Relaxed structures: P-421m BaS3(100) on P63/mmc MoTe2(0001)

3 cells of BaS3(100) on 8 of MoTe2(0001), with [010] along [11-20]; the film is strained by +3.2% and −1.7% in the plane and −1.4% along its normal. The learned potential PET-MAD placed the film on the substrate, for up to three pairs of terminations. DFT then relaxed up to 6 Å on each side of the interface, with the rest of the substrate held and the rest of the film rigid, and the same atoms of each slab alone.

The interface (18 Ba, 32 Mo, 54 S and 64 Te atoms), relaxed in r2SCAN+rVV10:
168
Lattice="7.0916 0 0 0 12.2831 0 0 0 60.48" pbc="T T F"
Te 1.768 1.024 6.681
Te 5.314 1.024 6.681
Te 3.541 4.094 6.681
Te 7.087 4.094 6.681
Te 1.768 7.165 6.681
Te 5.314 7.165 6.681
Te 3.541 10.236 6.681
Te 7.087 10.236 6.681
Mo 3.539 2.048 8.471
Mo 7.085 2.048 8.471
Mo 1.766 5.119 8.471
Mo 5.312 5.119 8.471
Mo 3.539 8.19 8.471
Mo 7.085 8.19 8.471
Mo 1.766 11.26 8.471
Mo 5.312 11.26 8.471
Te 1.767 1.024 10.265
Te 5.313 1.024 10.265
Te 3.54 4.094 10.265
Te 7.086 4.094 10.265
Te 1.767 7.165 10.265
Te 5.313 7.165 10.265
Te 3.54 10.236 10.265
Te 7.086 10.236 10.265
Te 0 2.047 13.743
Te 3.546 2.047 13.743
Te 1.773 5.118 13.743
Te 5.319 5.118 13.743
Te 0 8.189 13.743
Te 3.546 8.189 13.743
Te 1.773 11.259 13.743
Te 5.319 11.259 13.743
Mo 1.773 1.024 15.538
Mo 5.319 1.024 15.538
Mo 0 4.094 15.538
Mo 3.546 4.094 15.538
Mo 1.773 7.165 15.538
Mo 5.319 7.165 15.538
Mo 0 10.236 15.538
Mo 3.546 10.236 15.538
Te 0 2.047 17.333
Te 3.546 2.047 17.333
Te 1.773 5.118 17.333
Te 5.319 5.118 17.333
Te 0 8.189 17.333
Te 3.546 8.189 17.333
Te 1.773 11.259 17.333
Te 5.319 11.259 17.333
Te 1.773 1.024 20.862
Te 5.319 1.024 20.862
Te 0 4.094 20.862
Te 3.546 4.094 20.862
Te 1.773 7.165 20.862
Te 5.319 7.165 20.862
Te 0 10.236 20.862
Te 3.546 10.236 20.862
Mo 0 2.047 22.657
Mo 3.546 2.047 22.657
Mo 1.773 5.118 22.657
Mo 5.319 5.118 22.657
Mo 0 8.189 22.657
Mo 3.546 8.189 22.657
Mo 1.773 11.259 22.657
Mo 5.319 11.259 22.657
Te 1.773 1.024 24.453
Te 5.319 1.024 24.453
Te 0 4.094 24.453
Te 3.546 4.094 24.453
Te 1.773 7.165 24.453
Te 5.319 7.165 24.453
Te 0 10.236 24.453
Te 3.546 10.236 24.453
Te 1.779 5.091 27.903
Te 5.313 5.112 27.917
Te 0.026 8.196 27.917
Te 3.57 8.208 27.892
Te 1.771 11.27 27.95
Te 0.002 2.037 27.965
Te 3.557 2.019 27.953
Te 5.322 11.262 27.956
Mo 3.54 4.078 29.714
Mo 7.089 4.117 29.722
Mo 1.829 7.143 29.672
Mo 5.321 7.176 29.694
Mo 0.008 10.233 29.74
Mo 3.537 10.222 29.728
Mo 1.786 1.022 29.759
Mo 5.323 1.014 29.768
Te 0.061 8.139 31.447
Te 0.013 2.088 31.524
Te 1.786 5.126 31.508
Te 5.292 5.145 31.483
Te 3.56 8.172 31.515
Te 5.305 11.223 31.529
Te 3.553 2.056 31.557
Te 1.773 11.247 31.551
S 6.354 8.648 34.385
S 6.505 0.307 34.496
S 6.548 4.329 34.461
S 5.2 5.528 35.46
S 5.188 1.467 35.577
S 5.093 9.718 35.636
Ba 1.425 6.428 35.67
Ba 1.492 10.506 35.715
Ba 1.511 2.309 35.752
S 3.843 4.454 36.671
S 3.787 8.495 36.743
S 3.831 0.35 36.75
S 0.249 0.166 37.814
S 0.249 4.283 37.803
S 0.232 8.372 37.798
Ba 5.044 2.285 38.95
Ba 5.025 6.376 38.943
S 1.502 3.153 39.018
S 1.505 7.247 39.007
Ba 5.025 10.466 38.953
S 1.508 11.325 39.027
S 2.784 0.182 40.194
S 2.784 4.276 40.194
S 2.784 8.371 40.194
S 6.317 0.342 41.196
S 6.317 4.436 41.196
S 6.317 8.53 41.196
S 5.058 1.453 42.413
Ba 1.51 2.301 42.387
S 5.058 5.547 42.413
Ba 1.51 6.396 42.387
S 5.058 9.642 42.413
Ba 1.51 10.49 42.387
S 3.763 0.309 43.58
S 3.763 4.403 43.58
S 3.763 8.497 43.58
S 0.229 0.151 44.583
S 0.229 4.246 44.583
S 0.229 8.34 44.583
Ba 5.04 2.284 45.778
S 1.491 3.134 45.795
Ba 5.04 6.379 45.778
S 1.491 7.229 45.795
Ba 5.04 10.473 45.778
S 1.491 11.323 45.795
S 2.784 0.182 46.97
S 2.784 4.276 46.97
S 2.784 8.371 46.97
S 6.317 0.342 47.972
S 6.317 4.436 47.972
S 6.317 8.53 47.972
S 5.029 1.477 49.127
S 5.029 5.572 49.127
S 5.029 9.666 49.127
Ba 1.463 2.342 49.197
Ba 1.463 6.436 49.197
Ba 1.463 10.53 49.197
S 3.747 0.344 50.318
S 3.747 4.439 50.318
S 3.747 8.533 50.318
S 0.341 0.217 51.522
S 0.341 4.311 51.522
S 0.341 8.405 51.522
Ba 4.981 2.326 52.362
Ba 4.981 6.421 52.362
Ba 4.981 10.515 52.362
S 1.698 3.194 52.715
S 1.698 7.289 52.715
S 1.698 11.383 52.715
S 3.028 0.216 53.823
S 3.028 4.311 53.823
S 3.028 8.405 53.823

The strained slab of P-421m BaS3(100) alone (18 Ba and 54 S atoms), relaxed in r2SCAN+rVV10:
72
Lattice="7.0916 0 0 0 12.2831 0 0 0 33.6" pbc="T T F"
S 6.57 0.309 7.062
S 6.57 4.403 7.062
S 6.57 8.498 7.062
S 5.265 1.44 8.186
S 5.265 5.535 8.186
S 5.265 9.629 8.186
Ba 1.448 2.295 8.502
Ba 1.448 6.389 8.502
Ba 1.448 10.483 8.502
S 3.903 0.314 9.371
S 3.903 4.409 9.371
S 3.903 8.503 9.371
S 0.227 0.175 10.554
S 0.227 4.269 10.554
S 0.227 8.364 10.554
Ba 5.022 2.273 11.659
Ba 5.022 6.367 11.659
Ba 5.022 10.461 11.659
S 1.502 3.143 11.752
S 1.502 7.237 11.752
S 1.502 11.331 11.752
S 2.79 0.182 12.91
S 2.79 4.277 12.91
S 2.79 8.371 12.91
S 6.322 0.342 13.912
S 6.322 4.437 13.912
S 6.322 8.531 13.912
S 5.064 1.454 15.129
Ba 1.516 2.302 15.103
S 5.064 5.548 15.129
Ba 1.516 6.396 15.103
S 5.064 9.642 15.129
Ba 1.516 10.491 15.103
S 3.768 0.309 16.297
S 3.768 4.404 16.297
S 3.768 8.498 16.297
S 0.235 0.152 17.299
S 0.235 4.246 17.299
S 0.235 8.341 17.299
Ba 5.046 2.285 18.494
S 1.497 3.135 18.511
Ba 5.046 6.379 18.494
S 1.497 7.229 18.511
Ba 5.046 10.474 18.494
S 1.497 11.324 18.511
S 2.79 0.182 19.686
S 2.79 4.277 19.686
S 2.79 8.371 19.686
S 6.322 0.342 20.688
S 6.322 4.437 20.688
S 6.322 8.531 20.688
S 5.034 1.478 21.843
S 5.034 5.572 21.843
S 5.034 9.666 21.843
Ba 1.468 2.342 21.913
Ba 1.468 6.437 21.913
Ba 1.468 10.531 21.913
S 3.752 0.345 23.034
S 3.752 4.439 23.034
S 3.752 8.534 23.034
S 0.347 0.217 24.238
S 0.347 4.312 24.238
S 0.347 8.406 24.238
Ba 4.986 2.327 25.078
Ba 4.986 6.421 25.078
Ba 4.986 10.516 25.078
S 1.703 3.195 25.431
S 1.703 7.289 25.431
S 1.703 11.384 25.431
S 3.033 0.217 26.539
S 3.033 4.311 26.539
S 3.033 8.406 26.539
